Relaxed point defects in Fe2Ti (Fd-3m)

Each is one defect in a periodic cell, named by the atoms that it adds and removes. Nearby atoms may have rearranged, and its site needn't be the most stable one. Unless it was free, the lattice is the bulk crystal's, which may come from another functional.

One Ti vacancy (Fe32Ti15, net moment 53.6 μB), relaxed in r2SCAN:
47
Lattice="6.8276 0 -6.8276 -6.8276 -6.8276 0 0 6.8276 -6.8276" pbc="T T T"
Ti -0.853 -0.853 -11.087
Ti 0.934 0.934 -9.468
Ti 4.187 4.187 -9.468
Fe -0.002 -1.705 -8.533
Fe -1.705 -0.002 -8.533
Fe 3.417 1.704 -8.533
Fe 1.704 3.417 -8.533
Ti -0.853 -4.26 -7.681
Ti -4.26 -0.853 -7.681
Ti 2.553 -0.853 -7.681
Ti -0.853 2.553 -7.681
Fe -1.705 -1.705 -6.829
Fe -0.002 -0.002 -6.829
Fe 1.708 1.708 -6.828
Fe 3.413 3.413 -6.828
Ti 4.264 0.856 -5.971
Ti 0.856 4.264 -5.971
Ti 0.934 -2.64 -5.894
Ti -2.64 0.934 -5.894
Fe -0.001 -5.124 -5.124
Fe -1.707 -3.415 -5.12
Fe -3.415 -1.707 -5.12
Fe 3.417 -1.706 -5.124
Fe -5.124 -0.001 -5.124
Fe 1.708 0 -5.12
Fe 0 1.708 -5.12
Fe -1.706 3.417 -5.124
Ti -4.267 -4.267 -4.267
Ti -0.853 -0.853 -4.275
Fe -1.707 -5.12 -3.415
Fe -0.001 -3.41 -3.41
Fe -5.12 -1.707 -3.415
Fe 1.704 -1.706 -3.41
Fe -3.41 -0.001 -3.41
Fe 3.413 0 -3.415
Fe -1.706 1.704 -3.41
Fe 0 3.413 -3.415
Ti -2.563 -2.563 -2.563
Ti 0.856 0.856 -2.563
Fe -3.415 -5.12 -1.707
Fe -5.12 -3.415 -1.707
Fe 0.001 -1.708 -1.708
Fe -1.708 0.001 -1.708
Fe -6.827 -6.827 0.001
Fe -5.124 -5.124 -0.001
Fe -3.41 -3.41 -0.001
Fe -1.708 -1.708 0.001

One Fe vacancy (Fe31Ti16, net moment 51 μB), relaxed in r2SCAN:
47
Lattice="6.8276 0 -6.8276 -6.8276 -6.8276 0 0 6.8276 -6.8276" pbc="T T T"
Fe 5.193 5.193 -13.604
Ti -0.879 -0.879 -11.06
Ti 2.518 2.518 -11.137
Fe 1.71 -1.699 -10.24
Fe -1.699 1.71 -10.24
Ti 0.842 0.842 -9.4
Ti 4.24 4.24 -9.415
Fe 1.71 -3.412 -8.527
Fe 0.002 -1.709 -8.536
Fe -1.709 0.002 -8.536
Fe 5.193 0.051 -8.462
Fe -3.412 1.71 -8.527
Fe 3.412 1.699 -8.538
Fe 1.699 3.412 -8.538
Fe 0.051 5.193 -8.462
Ti -0.879 -4.232 -7.707
Ti -4.232 -0.879 -7.707
Ti 2.572 -0.842 -7.669
Ti -0.842 2.572 -7.669
Fe -1.709 -1.709 -6.826
Fe 0 0 -6.828
Fe 1.709 1.709 -6.83
Fe 3.414 3.414 -6.828
Ti 0.842 -2.572 -5.986
Ti -2.572 0.842 -5.986
Ti 4.232 0.879 -5.948
Ti 0.879 4.232 -5.948
Fe -0.051 -5.193 -5.193
Fe -5.193 -0.051 -5.193
Fe -1.699 -3.412 -5.118
Fe -3.412 -1.699 -5.118
Fe 3.412 -1.71 -5.129
Fe 1.709 -0.002 -5.119
Fe -0.002 1.709 -5.119
Fe -1.71 3.412 -5.129
Ti -0.842 -0.842 -4.255
Ti -4.24 -4.24 -4.24
Fe 0 -3.414 -3.414
Fe 1.699 -1.71 -3.415
Fe -3.414 0 -3.414
Fe 3.414 0 -3.414
Fe -1.71 1.699 -3.415
Fe 0 3.414 -3.414
Ti 0.879 0.879 -2.595
Ti -2.518 -2.518 -2.518
Fe -5.193 -5.193 -0.051
Fe -3.414 -3.414 0
